Relaxed point defects in K2GaLi3Se4 (Ibam)

Each is one defect in a periodic cell, named by the atoms that it adds and removes. Nearby atoms may have rearranged, and its site needn't be the most stable one. Unless it was free, the lattice is the bulk crystal's, which may come from another functional.

One Se vacancy (Ga6K12Li18Se23, charge -2), relaxed in r2SCAN:
59
Lattice="0 11.7898 0 -8.874 5.8949 -6.8776 -8.874 5.8949 6.8776" pbc="T T T"
Se -10.47 10.365 -4.9
Se -7.288 13.211 -4.878
Se -10.159 16.313 -4.914
Ga -8.587 6.179 -3.628
Li -8.887 11.8 -3.493
Ga -5.915 11.785 -3.475
Li -11.786 14.85 -3.508
Li -11.655 17.688 -3.453
Li -11.826 8.729 -3.425
Li -5.889 8.78 -3.38
Li -8.958 8.909 -3.382
Ga -11.876 11.766 -3.449
Li -8.874 14.749 -3.448
Li -5.983 14.826 -3.388
Li -5.998 5.835 -3.28
Se -7.313 10.351 -2.07
Se -10.455 13.174 -2.064
Se -4.413 7.299 -2.002
Se -10.249 7.352 -1.996
Se -13.245 10.351 -2.046
Se -4.556 13.169 -2.041
Se -7.537 16.232 -1.967
Se -13.264 16.337 -2.01
K -1.507 1.356 -0.1
K -13.199 13.28 -0.06
K -13.26 19.16 -0.057
K -16.303 22.188 -0.09
K -4.565 4.411 0.016
K -1.5 7.397 -0.034
K -10.395 10.282 0
K -4.346 10.312 -0.002
K -7.399 13.185 -0.01
K -16.228 16.428 -0.044
K -10.293 16.352 0.001
K -7.498 7.207 0.156
Se -10.534 7.496 1.838
Se -7.366 15.957 1.794
Se -13.385 10.494 2.008
Se -4.448 13.11 1.978
Se -10.487 13.153 2.01
Se -13.457 16.216 1.998
Se -4.418 7.301 2.092
Se -7.248 10.281 2.099
Li -11.937 8.811 3.349
Li -5.885 14.745 3.319
Ga -8.745 6.013 3.359
Li -8.877 11.737 3.43
Ga -5.831 11.748 3.428
Ga -11.902 11.797 3.421
Li -8.847 14.705 3.374
Li -11.753 17.698 3.373
Li -6.125 5.883 3.527
Li -11.833 14.799 3.457
Li -8.882 8.737 3.573
Li -5.922 8.747 3.743
Se -10.548 10.393 4.849
Se -7.251 13.168 4.816
Se -10.316 16.185 4.846
Se -7.281 7.612 5.551

One Ga vacancy (Ga5K12Li18Se24, charge -3), relaxed in r2SCAN:
59
Lattice="0 11.7898 0 -8.874 5.8949 -6.8776 -8.874 5.8949 6.8776" pbc="T T T"
Se -7.347 7.503 -5.055
Se -10.398 16.078 -5.058
Se -10.514 10.384 -4.832
Se -7.236 13.194 -4.834
Li -5.894 8.789 -3.586
Li -11.851 14.79 -3.592
Li -6.299 5.895 -3.438
Li -8.874 8.642 -3.437
Ga -11.905 11.789 -3.439
Li -8.874 11.79 -3.439
Ga -5.846 11.79 -3.44
Li -8.875 14.937 -3.439
Li -11.449 17.683 -3.438
Li -11.852 8.787 -3.287
Li -5.894 14.792 -3.292
Se -13.389 16.244 -2.052
Se -4.354 7.334 -2.05
Se -7.235 10.386 -2.045
Se -13.323 10.452 -1.983
Se -4.427 13.128 -1.984
Se -10.515 13.195 -2.045
Se -10.399 7.5 -1.819
Se -7.347 16.077 -1.822
K -7.476 7.219 -0.238
K -10.267 16.359 -0.236
K -10.382 10.334 -0.071
K -7.366 13.245 -0.071
K -4.516 4.423 -0.045
K -4.353 10.322 0.042
K -13.389 13.263 0.046
K -13.229 19.153 -0.044
K -1.506 7.349 0.072
K -16.241 16.229 0.07
K -1.393 1.327 0.238
K -16.35 22.255 0.238
Se -4.448 7.232 1.984
Se -10.215 7.323 2.027
Se -13.229 10.351 2.049
Se -7.279 10.403 2.008
Se -10.466 13.177 2.01
Se -13.301 16.346 1.983
Se -7.535 16.26 2.025
Se -4.517 13.23 2.05
Li -5.994 5.895 3.439
Li -5.935 8.752 3.424
Li -8.873 8.932 3.437
Ga -11.886 11.79 3.438
Li -8.873 11.789 3.439
Ga -5.858 11.789 3.438
Li -8.872 14.647 3.44
Li -11.814 14.827 3.423
Li -11.757 17.685 3.439
Ga -8.877 17.685 3.439
Li -11.814 8.752 3.454
Li -5.935 14.828 3.453
Se -10.215 16.256 4.849
Se -7.536 7.32 4.852
Se -10.467 10.402 4.867
Se -7.278 13.176 4.868

One interstitial Se atom (Ga6K12Li18Se25, charge -2), loosely relaxed in r2SCAN:
61
Lattice="0 11.7898 0 -8.874 5.8949 -6.8776 -8.874 5.8949 6.8776" pbc="T T T"
Se -10.464 10.305 -4.959
Se -9.672 16.019 -5.05
Se -7.437 7.284 -4.895
Se -7.221 13.122 -4.886
Li -12.042 8.541 -3.765
Li -8.864 11.691 -3.565
Li -5.899 5.882 -3.453
Li -5.923 8.733 -3.495
Li -8.907 8.849 -3.542
Ga -11.809 11.731 -3.505
Ga -8.796 17.571 -3.508
Ga -5.891 11.734 -3.438
Li -8.737 14.546 -3.391
Li -5.901 14.799 -3.446
Li -11.828 14.948 -3.419
Li -12.044 17.499 -2.391
Se -10.185 7.238 -2.08
Se -4.299 7.318 -2.082
Se -7.35 10.299 -2.102
Se -10.368 13.072 -2.096
Se -13.165 10.353 -2.039
Se -4.566 13.184 -2.035
Se -7.419 16.269 -1.953
Se -13.245 15.783 -1.349
K -4.562 10.16 -0.411
K -7.601 13.177 -0.279
K -4.37 4.757 -0.177
K -16.088 22.247 -0.176
K -10.31 10.288 -0.068
K -16.192 16.149 -0.058
K -7.439 7.34 0.05
K -1.372 7.36 0.053
K -13.226 13.029 0.053
K -13.343 19.012 0.119
K -1.751 1.224 0.194
K -10.338 16.145 0.151
Se -5.163 14.121 1.444
Se -7.387 10.435 1.837
Se -4.279 7.302 2.013
Se -10.349 7.393 2.017
Se -13.173 10.369 2.025
Se -10.4 13.224 2.016
Se -13.368 16.239 2.112
Se -7.618 16.475 2.108
Se -3.747 11.22 2.304
Ga -5.832 12.192 2.697
Li -8.853 9.003 3.363
Ga -11.771 11.801 3.404
Li -8.763 11.809 3.406
Li -11.774 14.828 3.441
Ga -8.954 6.037 3.495
Li -5.919 6.07 3.459
Li -11.836 8.784 3.494
Li -5.675 9.161 3.467
Li -8.809 14.695 3.477
Li -6.022 15.069 3.457
Li -11.85 17.705 3.458
Se -7.05 13.132 4.699
Se -10.408 10.442 4.841
Se -7.554 7.439 4.857
Se -10.264 16.3 4.888

One interstitial Se atom (Ga6K12Li18Se25, charge -1, atomic moments summing to 0.7 μB), loosely relaxed in r2SCAN:
61
Lattice="0 11.7898 0 -8.874 5.8949 -6.8776 -8.874 5.8949 6.8776" pbc="T T T"
Se -10.497 10.259 -4.959
Se -7.459 7.236 -4.882
Se -7.233 13.142 -4.915
Se -9.981 16.091 -4.758
Li -12.061 8.516 -3.744
Li -8.861 11.662 -3.598
Li -5.869 5.863 -3.451
Li -5.896 8.719 -3.529
Li -8.908 8.83 -3.52
Ga -11.831 11.677 -3.512
Ga -5.877 11.741 -3.478
Li -5.871 14.777 -3.468
Ga -8.755 5.823 -3.381
Li -8.746 14.529 -3.356
Li -11.794 14.72 -3.369
Li -11.581 17.311 -2.8
Se -4.291 7.321 -2.086
Se -7.299 10.287 -2.138
Se -10.385 13 -2.09
Se -13.178 10.341 -2.011
Se -4.559 13.159 -2.034
Se -10.096 7.267 -1.938
Se -7.374 16.225 -1.947
Se -13.222 15.957 -1.696
K -7.664 13.035 -0.358
K -4.506 10.138 -0.287
K -4.335 4.681 -0.219
K -16.125 16.195 -0.092
K -13.247 18.965 -0.064
K -1.481 1.412 -0.018
K -10.34 10.252 -0.047
K -13.231 13.177 -0.024
K -16.197 22.176 0.02
K -7.372 7.287 0.071
K -1.388 7.344 0.056
K -10.352 16.183 0.139
Se -5.528 14.214 1.489
Se -7.28 10.41 1.922
Se -4.304 7.284 2.001
Se -13.167 10.38 1.994
Se -10.394 13.22 2
Se -13.353 16.245 2.031
Se -10.313 7.388 2.052
Se -3.748 12.048 2.068
Se -7.637 16.465 2.159
Ga -5.97 12.211 2.867
Li -8.849 8.984 3.406
Ga -11.781 11.802 3.383
Li -8.811 11.799 3.41
Li -11.777 14.83 3.432
Ga -8.956 6.029 3.542
Li -5.922 6.018 3.485
Li -11.845 8.782 3.472
Li -5.799 8.951 3.508
Li -8.859 14.69 3.487
Li -11.843 17.696 3.453
Li -6.103 15.084 3.636
Se -10.411 10.433 4.832
Se -7.145 13.134 4.803
Se -7.518 7.419 4.904
Se -10.272 16.296 4.936

One interstitial Ga atom (Ga7K12Li18Se24, charge +3), loosely relaxed in r2SCAN:
61
Lattice="0 11.7898 0 -8.874 5.8949 -6.8776 -8.874 5.8949 6.8776" pbc="T T T"
Se -7.669 7.236 -4.951
Se -10.58 10.474 -4.956
Se -7.345 13.225 -4.932
Se -10.597 16.24 -4.721
Li -5.975 8.725 -3.583
Li -5.968 5.862 -3.541
Li -8.921 8.972 -3.541
Li -8.865 11.774 -3.526
Ga -5.952 11.805 -3.539
Li -5.946 14.817 -3.51
Li -11.787 8.835 -3.441
Ga -11.745 11.815 -3.362
Li -8.882 14.574 -3.416
Ga -8.931 6.013 -3.349
Li -11.632 14.678 -2.967
Li -11.751 17.866 -3.033
Se -4.359 7.262 -2.139
Se -13.219 10.434 -2.079
Se -7.313 10.355 -2.135
Se -4.562 13.206 -2.101
Se -7.602 16.278 -2.095
Se -10.193 7.461 -1.913
Se -10.336 13.063 -1.88
Se -13.409 16.31 -1.898
K -4.374 10.248 -0.759
K -4.48 4.448 -0.196
K -1.577 1.385 -0.124
K -7.332 7.323 -0.066
K -1.529 7.348 -0.084
K -7.36 13.153 -0.084
K -10.335 10.292 0.015
K -16.241 22.133 0.001
K -13.315 13.131 0.101
K -16.455 16.243 0.099
K -10.272 16.262 0.121
K -13.264 19.237 0.164
Se -13.444 16.277 1.914
Se -10.181 7.32 1.978
Se -13.21 10.355 1.961
Se -10.375 13.113 1.951
Se -7.414 16.313 1.951
Se -4.312 7.635 2.14
Se -6.894 10.331 2.073
Se -4.45 12.955 2.107
Ga -4.264 10.198 2.462
Li -8.874 14.687 3.308
Li -11.816 14.755 3.286
Li -11.818 17.692 3.325
Li -11.817 8.758 3.391
Ga -11.812 11.745 3.368
Li -5.953 14.91 3.443
Ga -8.858 17.666 3.396
Li -5.962 5.933 3.463
Li -8.877 8.838 3.489
Li -8.913 11.85 3.523
Ga -6.024 11.983 3.664
Li -6.037 8.66 3.796
Se -10.422 10.367 4.821
Se -10.247 16.226 4.759
Se -7.566 7.223 4.963
Se -7.363 13.33 4.95

One interstitial Ga atom (Ga7K12Li18Se24, charge +1), relaxed in r2SCAN:
61
Lattice="0 11.7898 0 -8.874 5.8949 -6.8776 -8.874 5.8949 6.8776" pbc="T T T"
Se -7.54 7.26 -4.913
Se -10.506 10.367 -4.881
Se -7.339 13.251 -4.93
Se -10.245 16.273 -4.718
Li -5.953 8.743 -3.583
Ga -5.955 11.841 -3.557
Li -5.906 5.878 -3.499
Li -8.89 8.913 -3.508
Li -8.89 11.789 -3.52
Li -5.913 14.85 -3.503
Ga -8.815 5.923 -3.351
Li -11.803 8.79 -3.367
Ga -11.792 11.723 -3.342
Li -8.823 14.636 -3.346
Li -11.695 14.674 -3.204
Li -11.743 17.805 -3.242
Se -4.336 7.293 -2.114
Se -7.316 10.387 -2.147
Se -4.55 13.238 -2.128
Se -13.411 16.292 -2.086
Se -7.437 16.28 -1.983
Se -10.163 7.359 -1.931
Se -13.183 10.353 -1.924
Se -10.375 13.101 -1.918
K -4.376 10.292 -1.043
K -1.576 1.369 0.009
K -4.479 4.473 -0.019
K -1.536 7.343 0.016
K -7.278 7.37 0.013
K -10.266 10.318 0.035
K -7.34 13.141 -0.023
K -13.307 13.178 0.034
K -16.376 16.248 0.022
K -10.254 16.271 0.049
K -13.267 19.19 0.037
K -16.287 22.138 0.015
Ga -4.235 10.212 1.933
Se -13.417 16.3 1.931
Se -10.17 7.345 1.989
Se -13.183 10.381 1.964
Se -10.41 13.161 1.98
Se -7.428 16.306 2.026
Se -7.328 10.402 2.113
Se -4.538 13.216 2.108
Se -4.297 7.283 2.158
Li -11.791 14.783 3.291
Li -11.791 17.734 3.301
Ga -8.831 5.919 3.414
Li -11.812 8.789 3.395
Ga -11.813 11.766 3.394
Li -8.848 14.668 3.383
Li -8.906 8.92 3.535
Li -8.928 11.811 3.527
Ga -6.03 11.904 3.514
Li -5.91 14.866 3.512
Li -5.898 5.872 3.552
Li -6.018 8.699 3.558
Se -10.231 16.277 4.769
Se -7.532 7.278 4.946
Se -10.502 10.386 4.901
Se -7.336 13.257 4.942

Se in place of one K atom (Ga6K11Li18Se25, charge +1), loosely relaxed in r2SCAN:
60
Lattice="0 11.7898 0 -8.874 5.8949 -6.8776 -8.874 5.8949 6.8776" pbc="T T T"
Se -7.286 13.102 -4.968
Se -7.54 7.223 -4.89
Se -10.551 10.365 -4.881
Se -10.339 16.265 -4.85
Li -5.953 5.854 -3.469
Li -6.014 8.705 -3.505
Li -8.9 8.892 -3.542
Li -8.937 11.707 -3.5
Li -11.841 14.743 -3.45
Li -5.876 14.797 -3.518
Ga -8.879 17.635 -3.465
Li -11.837 8.773 -3.417
Ga -5.949 11.748 -3.39
Ga -11.881 11.767 -3.447
Li -8.992 14.662 -3.449
Li -11.836 17.716 -3.393
Se -4.403 7.309 -2.051
Se -4.569 13.168 -2.058
Se -7.515 16.164 -2.078
Se -10.201 7.282 -2.025
Se -13.227 10.387 -1.98
Se -7.324 10.35 -2.038
Se -10.466 13.169 -2.034
Se -13.522 16.289 -1.919
K -1.395 1.582 -0.005
K -4.512 4.462 -0.003
K -1.493 7.17 -0.004
K -7.365 7.276 -0.009
K -4.377 10.339 0
K -10.25 10.477 -0.001
K -13.496 13.214 -0.008
K -7.417 13.222 -0.006
K -10.324 16.201 -0.008
Se -15.039 17.493 0.003
K -12.782 19.537 -0.012
K -16.33 22.156 -0.006
Se -13.515 16.278 1.899
Se -10.205 7.287 2.001
Se -4.4 7.318 2.049
Se -13.223 10.384 1.966
Se -7.331 10.361 2.033
Se -10.465 13.172 2.036
Se -4.579 13.179 2.051
Se -7.511 16.168 2.053
Li -11.836 8.769 3.404
Ga -11.881 11.763 3.441
Ga -5.959 11.761 3.387
Li -11.839 14.733 3.447
Li -8.986 14.664 3.431
Ga -8.881 17.635 3.44
Li -11.835 17.715 3.368
Li -5.955 5.858 3.452
Li -6.022 8.714 3.495
Li -8.902 8.891 3.526
Li -8.938 11.708 3.508
Li -5.887 14.804 3.51
Se -10.339 16.255 4.823
Se -7.544 7.223 4.876
Se -10.553 10.358 4.873
Se -7.299 13.111 4.98

Se in place of one K atom (Ga6K11Li18Se25, charge -1), loosely relaxed in r2SCAN:
60
Lattice="0 11.7898 0 -8.874 5.8949 -6.8776 -8.874 5.8949 6.8776" pbc="T T T"
Se -10.472 10.417 -4.852
Se -7.512 7.281 -4.794
Se -7.287 13.27 -4.8
Se -10.187 16.303 -4.849
Li -5.946 8.836 -3.468
Li -8.864 8.965 -3.461
Li -8.871 11.817 -3.457
Li -11.793 14.863 -3.48
Li -11.767 17.752 -3.49
Ga -8.851 5.915 -3.37
Li -5.948 5.928 -3.377
Li -11.828 8.802 -3.43
Ga -11.825 11.826 -3.442
Ga -5.911 11.839 -3.425
Li -8.866 14.688 -3.374
Li -5.925 14.861 -3.386
Se -13.258 16.361 -2.081
Se -10.235 7.359 -1.975
Se -4.398 7.395 -2.009
Se -13.211 10.398 -2.046
Se -7.296 10.436 -2.005
Se -10.477 13.235 -1.997
Se -4.538 13.252 -1.976
Se -7.501 16.287 -1.924
K -4.42 4.508 -0.049
K -1.263 7.183 0.011
K -7.369 7.413 0.005
K -10.432 10.445 -0.009
K -4.383 10.388 0.02
K -7.418 13.233 0.012
K -10.415 16.303 -0.009
K -13.472 18.972 -0.01
K -1.451 1.54 0.101
K -13.514 13.505 0.064
K -16.213 21.982 0.222
Se -4.291 7.368 1.978
Se -13.27 10.436 1.995
Se -7.263 10.42 1.993
Se -4.528 13.24 1.997
Se -10.509 13.278 1.992
Se -7.527 16.226 1.966
Se -13.359 16.357 2.072
Se -10.152 7.344 2.157
Li -5.757 5.8 3.142
Li -11.877 8.838 3.445
Li -8.884 11.838 3.435
Ga -5.879 11.802 3.448
Ga -11.925 11.898 3.402
Li -5.927 14.804 3.44
Ga -8.891 17.566 3.447
Li -8.908 9.125 3.494
Li -8.886 14.639 3.456
Li -11.852 14.873 3.48
Li -11.819 17.732 3.529
Li -5.972 8.844 3.641
Se -10.598 10.532 4.795
Se -7.28 13.218 4.841
Se -10.254 16.247 4.923
Se -7.195 6.726 4.954
Se -7.714 8.917 5.635

Se in place of one K atom (Ga6K11Li18Se25, charge -3), loosely relaxed in r2SCAN:
60
Lattice="0 11.7898 0 -8.874 5.8949 -6.8776 -8.874 5.8949 6.8776" pbc="T T T"
Se -10.138 16.264 -4.896
Se -10.604 10.435 -4.755
Se -7.477 7.179 -4.708
Li -8.205 9.576 -4.661
Se -7.311 13.302 -4.592
Li -11.786 14.792 -3.638
Li -11.761 17.697 -3.55
Ga -11.966 11.815 -3.383
Li -5.968 5.837 -3.311
Li -5.929 8.706 -3.309
Li -11.795 8.751 -3.334
Li -8.998 11.829 -3.309
Ga -5.899 11.809 -3.309
Li -8.917 14.711 -3.295
Li -5.904 14.852 -3.28
Ga -8.896 17.689 -3.319
Se -13.313 16.238 -2.292
Se -13.338 10.378 -2.021
Se -7.354 10.383 -2.026
Se -10.605 13.252 -1.959
Se -10.336 7.213 -1.938
Se -4.381 7.277 -1.931
Se -4.481 13.231 -1.927
Se -7.537 16.252 -1.856
K -1.115 1.773 -0.006
K -4.406 4.482 0.001
K -0.736 6.753 0.006
K -7.511 7.395 -0.001
K -10.581 10.292 0
K -4.247 10.353 0.003
K -7.428 13.197 0.007
K -13.934 13.835 0.002
Se -16.427 16.028 -0.031
K -10.53 16.259 0.001
K -14.101 18.311 0.008
K -16.172 22.173 -0.004
Se -7.537 16.251 1.847
Se -10.331 7.215 1.942
Se -4.378 7.284 1.931
Se -4.487 13.223 1.934
Se -13.339 10.375 2.015
Se -10.609 13.251 1.959
Se -7.362 10.38 2.051
Se -13.324 16.238 2.308
Li -5.964 5.839 3.303
Li -5.918 8.707 3.326
Li -11.802 8.753 3.336
Li -9.001 11.844 3.329
Ga -5.899 11.807 3.331
Li -8.913 14.716 3.293
Li -5.905 14.856 3.277
Ga -8.891 17.687 3.316
Ga -11.971 11.814 3.378
Li -11.758 17.697 3.549
Li -11.79 14.787 3.645
Li -8.231 9.557 4.6
Se -7.307 13.319 4.602
Se -7.475 7.173 4.71
Se -10.613 10.442 4.752
Se -10.138 16.266 4.891

Se in place of one K atom (Ga6K11Li18Se25, charge -2, atomic moments summing to 0.6 μB), loosely relaxed in r2SCAN:
60
Lattice="0 11.7898 0 -8.874 5.8949 -6.8776 -8.874 5.8949 6.8776" pbc="T T T"
Se -10.139 16.285 -4.906
Se -7.502 7.279 -4.801
Se -10.492 10.417 -4.831
Se -7.289 13.261 -4.799
Li -11.707 17.768 -3.581
Li -5.948 8.816 -3.461
Li -8.857 8.962 -3.485
Li -8.883 11.811 -3.454
Li -11.78 14.847 -3.532
Ga -8.836 5.896 -3.398
Li -5.967 5.906 -3.395
Li -11.839 8.792 -3.43
Ga -11.868 11.814 -3.435
Ga -5.91 11.822 -3.43
Li -8.869 14.678 -3.387
Li -5.934 14.85 -3.392
Se -13.133 16.407 -2.13
Se -10.213 7.351 -2.011
Se -4.418 7.356 -2.017
Se -13.234 10.379 -2.036
Se -7.3 10.422 -2.007
Se -10.484 13.223 -2.009
Se -4.541 13.233 -1.992
Se -7.512 16.273 -1.934
Se -16.385 15.52 -0.872
K -1.234 1.727 0
K -4.451 4.517 -0.002
K -1.114 7.053 -0.024
K -10.472 10.407 0.011
K -4.324 10.36 0.02
K -7.418 13.183 0.034
K -13.665 13.62 0.011
K -10.411 16.303 -0.009
K -13.517 18.913 -0.004
K -16.204 22.075 0.042
K -7.376 7.411 0.064
Se -7.528 16.195 1.895
Se -4.354 7.346 2.033
Se -13.332 10.406 1.955
Se -10.519 13.197 1.992
Se -4.509 13.232 1.959
Se -10.207 7.316 2.09
Se -7.241 10.367 2.054
Se -13.354 16.326 2.092
Li -5.899 5.843 3.311
Li -11.888 8.798 3.377
Ga -11.969 11.829 3.381
Ga -5.845 11.791 3.445
Li -8.885 14.601 3.386
Li -5.909 14.821 3.369
Ga -8.894 17.545 3.396
Li -8.858 11.715 3.535
Li -11.848 14.81 3.471
Li -11.8 17.7 3.522
Li -8.768 8.987 3.798
Li -6.048 8.921 3.877
Se -10.67 10.462 4.791
Se -7.245 13.256 4.79
Se -7.46 6.941 4.866
Se -10.251 16.177 4.873

Se in place of one Li atom (Ga6K12Li17Se25, charge +3), loosely relaxed in r2SCAN:
60
Lattice="0 11.7898 0 -8.874 5.8949 -6.8776 -8.874 5.8949 6.8776" pbc="T T T"
Se -7.363 13.203 -4.951
Se -10.468 10.438 -4.852
Se -10.187 16.253 -4.938
Se -7.404 7.185 -4.849
Ga -5.908 11.835 -3.674
Li -11.841 17.676 -3.659
Li -11.993 8.784 -3.478
Se -8.876 8.971 -3.524
Ga -8.82 17.472 -3.474
Li -5.774 8.725 -3.402
Li -8.905 11.954 -3.447
Li -8.891 14.631 -3.432
Li -11.769 14.822 -3.441
Li -6.002 14.795 -3.433
Li -5.877 5.844 -3.179
Ga -11.899 11.877 -3.22
Se -10.18 7.346 -2.087
Se -7.369 10.384 -2.058
Se -13.296 16.359 -2.089
Se -13.198 10.342 -1.958
Se -4.709 13.064 -2.039
Se -4.338 7.335 -1.903
Se -10.418 13.211 -1.923
Se -7.577 16.233 -1.917
K -1.54 1.401 -0.184
K -16.222 16.274 -0.243
K -16.232 22.066 -0.175
K -1.397 7.388 -0.149
K -4.548 4.427 -0.031
K -4.323 10.32 0.042
K -13.317 13.228 0.011
K -13.348 19.14 0.003
K -7.478 13.282 0.147
K -7.326 7.3 0.175
K -10.422 10.387 0.211
K -10.422 16.133 0.162
Se -4.523 13.243 1.919
Se -13.471 16.213 1.948
Se -4.219 7.227 2.024
Se -10.303 7.299 1.985
Se -7.252 10.373 1.971
Se -7.508 16.284 2.008
Se -13.325 10.435 2.1
Se -10.505 13.182 2.06
Li -5.928 5.874 3.438
Li -11.894 8.75 3.444
Li -5.873 8.775 3.433
Li -8.883 8.914 3.41
Li -8.878 11.771 3.434
Ga -5.88 11.816 3.374
Li -8.882 14.658 3.432
Li -5.945 14.816 3.391
Li -11.862 17.643 3.41
Ga -8.891 17.695 3.419
Ga -11.869 11.802 3.504
Li -11.827 14.804 3.477
Se -7.491 7.314 4.842
Se -7.259 13.191 4.809
Se -10.263 16.287 4.842
Se -10.5 10.35 4.892

Se in place of one Li atom (Ga6K12Li17Se25, charge -1), loosely relaxed in r2SCAN:
60
Lattice="0 11.7898 0 -8.874 5.8949 -6.8776 -8.874 5.8949 6.8776" pbc="T T T"
Se -10.963 10.907 -5.253
Se -9.256 9.163 -4.864
Se -7.379 7.047 -4.78
Se -7.283 13.107 -4.827
Se -10.244 16.236 -4.811
Li -11.455 8.753 -3.523
Li -8.847 11.378 -3.546
Li -5.91 14.744 -3.452
Li -6.1 8.76 -3.393
Ga -11.965 11.939 -3.371
Li -8.881 14.538 -3.433
Li -11.847 14.841 -3.389
Li -11.805 17.677 -3.373
Li -5.864 5.784 -3.307
Ga -5.908 11.756 -3.34
Ga -8.873 17.635 -3.326
Se -4.322 7.289 -1.984
Se -13.169 10.375 -1.997
Se -10.468 13.168 -1.972
Se -4.477 13.216 -2.002
Se -7.491 16.136 -1.964
Se -13.431 16.292 -1.963
Se -10.255 7.115 -1.835
Se -7.159 10.436 -1.802
K -1.572 1.285 -0.12
K -4.673 4.423 -0.117
K -1.433 7.569 -0.134
K -10.275 10.315 -0.053
K -16.209 16.371 -0.139
K -7.397 7.347 -0.029
K -7.395 13.205 0.019
K -10.373 16.171 0.046
K -13.237 19.086 0.023
K -16.22 22.098 0.039
K -4.416 10.36 0.091
K -13.347 13.19 0.071
Se -10.224 7.3 2.046
Se -13.172 10.347 2.032
Se -10.459 13.191 2.023
Se -4.488 13.196 2.042
Se -7.483 16.289 2.029
Se -4.489 7.448 2.088
Se -7.301 10.414 2.079
Se -13.444 16.247 2.053
Li -8.855 14.665 3.412
Li -11.882 14.794 3.433
Li -5.826 14.838 3.434
Li -11.839 17.669 3.424
Ga -8.86 5.895 3.457
Li -5.942 5.912 3.49
Li -11.798 8.766 3.461
Li -5.98 8.809 3.541
Li -8.877 8.926 3.48
Ga -11.819 11.778 3.464
Li -8.87 11.812 3.47
Ga -5.885 11.817 3.459
Se -10.248 16.247 4.836
Se -7.529 7.283 4.931
Se -10.439 10.395 4.875
Se -7.262 13.259 4.858

Se in place of one Li atom (Ga6K12Li17Se25, charge -3), loosely relaxed in r2SCAN:
60
Lattice="0 11.7898 0 -8.874 5.8949 -6.8776 -8.874 5.8949 6.8776" pbc="T T T"
Se -8.214 8.144 -5.47
Se -10.255 16.334 -4.906
Se -10.643 10.583 -4.792
Se -7.254 13.232 -4.825
Ga -8.787 6.344 -3.978
Se -6.584 5.697 -3.892
Li -6.141 8.27 -3.671
Li -9.035 9.182 -3.472
Ga -5.91 11.736 -3.471
Li -11.829 14.884 -3.458
Li -11.836 8.839 -3.394
Ga -11.966 11.916 -3.371
Li -8.914 11.94 -3.391
Li -11.739 17.725 -3.43
Li -8.821 14.865 -3.266
Li -6.04 15.103 -3.203
Se -10.15 7.35 -2.112
Se -7.28 10.319 -2.059
Se -4.465 13.081 -2.08
Se -13.272 10.408 -1.951
Se -10.581 13.26 -1.975
Se -13.364 16.346 -1.985
Se -4.073 7.288 -1.901
Se -7.614 15.511 -1.282
K -7.274 6.834 -0.515
K -1.769 1.373 -0.247
K -4.557 4.382 -0.057
K -4.408 10.214 -0.062
K -10.173 10.369 -0.094
K -16.206 16.51 -0.108
K -1.435 7.351 0.09
K -7.307 12.887 0.134
K -10.376 16.094 0.074
K -13.185 19.161 0.104
K -16.258 22.185 0.061
K -13.53 13.053 0.271
Se -12.712 10.187 1.876
Se -10.148 7.223 2
Se -4.442 7.412 2.033
Se -10.369 13.177 2.049
Se -4.509 13.223 2.047
Se -13.416 16.181 2.006
Se -7.246 10.367 2.099
Se -7.445 16.256 2.106
Li -8.835 8.876 3.448
Li -8.839 14.654 3.441
Li -11.78 17.59 3.369
Ga -8.792 5.862 3.47
Li -5.944 5.93 3.455
Li -11.701 8.659 3.455
Li -5.907 8.784 3.524
Ga -11.77 11.71 3.463
Li -8.853 11.775 3.5
Ga -5.872 11.821 3.469
Li -11.799 14.752 3.461
Li -5.892 14.853 3.481
Se -7.477 7.309 4.882
Se -10.36 10.316 4.933
Se -7.25 13.241 4.885
Se -10.21 16.24 4.86

Se in place of one Li atom (Ga6K12Li17Se25, charge -2, atomic moments summing to 0.7 μB), loosely relaxed in r2SCAN:
60
Lattice="0 11.7898 0 -8.874 5.8949 -6.8776 -8.874 5.8949 6.8776" pbc="T T T"
Se -8.014 7.92 -5.411
Se -10.297 16.32 -4.885
Se -10.562 10.525 -4.837
Se -7.252 13.226 -4.819
Ga -8.952 6.304 -3.887
Li -6.052 8.301 -3.529
Li -8.97 9.116 -3.493
Ga -5.893 11.72 -3.471
Se -6.817 5.614 -3.405
Li -11.851 8.834 -3.43
Ga -11.903 11.877 -3.409
Li -8.885 11.888 -3.405
Li -11.836 14.86 -3.436
Li -11.826 17.711 -3.42
Li -8.796 14.817 -3.292
Li -5.905 14.952 -3.311
Se -10.231 7.361 -2.089
Se -7.271 10.31 -2.057
Se -4.45 13.087 -2.091
Se -13.239 10.421 -1.982
Se -10.523 13.24 -1.992
Se -13.402 16.31 -1.99
Se -4.087 7.323 -1.92
Se -7.523 15.607 -1.323
K -7.335 6.999 -0.293
K -1.7 1.441 -0.244
K -4.377 10.255 -0.052
K -10.245 10.354 -0.056
K -16.286 16.444 -0.09
K -4.482 4.447 -0.04
K -1.4 7.363 0.041
K -10.381 16.156 0.037
K -7.317 12.926 0.094
K -13.367 13.182 0.111
K -13.252 19.147 0.068
K -16.192 22.333 0.21
Se -12.899 10.257 1.893
Se -10.158 7.23 1.962
Se -4.384 7.379 2.018
Se -7.255 10.363 2.044
Se -10.395 13.18 2.017
Se -4.535 13.216 2.033
Se -13.417 16.174 1.998
Se -7.452 16.248 2.095
Li -5.922 5.919 3.439
Li -11.732 8.686 3.382
Li -8.84 8.882 3.407
Ga -11.817 11.741 3.437
Li -8.851 14.649 3.443
Li -11.776 17.598 3.351
Ga -8.804 5.868 3.452
Li -5.909 8.775 3.465
Li -8.868 11.771 3.456
Ga -5.902 11.804 3.454
Li -11.786 14.778 3.452
Li -5.904 14.838 3.489
Se -7.474 7.319 4.837
Se -10.398 10.319 4.864
Se -7.272 13.213 4.877
Se -10.2 16.264 4.859
